Relaxed surfaces of MgRh (Pm-3m)

Miller indices refer to the conventional cell with roughly a = 3.1 Å. A slab's termination, or an adsorbate's site, needn't be the most stable one. Unless it was free, the lattice is the bulk crystal's, which may come from another functional.

A (211) slab (12 Mg and 12 Rh atoms), relaxed in r2SCAN:
24
Lattice="4.3703 0 0 0 5.3525 0 0 0 28.2177" pbc="T T F"
Mg 0 5.273 7.163
Rh 0 2.561 7.383
Rh 2.185 0.987 8.337
Mg 2.185 3.633 8.439
Rh 0 4.446 9.67
Mg 0 1.753 9.772
Mg 2.185 0.027 10.92
Rh 2.185 2.711 10.973
Rh 0 0.9 12.236
Mg 0 3.583 12.22
Mg 2.185 1.793 13.476
Rh 2.185 4.47 13.465
Mg 0 5.343 14.742
Rh 0 2.667 14.752
Rh 2.185 0.885 15.982
Mg 2.185 3.554 15.998
Rh 0 4.426 17.245
Mg 0 1.758 17.298
Mg 2.185 0.031 18.446
Rh 2.185 2.691 18.548
Mg 0 3.504 19.779
Rh 0 0.797 19.88
Rh 2.185 4.576 20.835
Mg 2.185 1.864 21.055
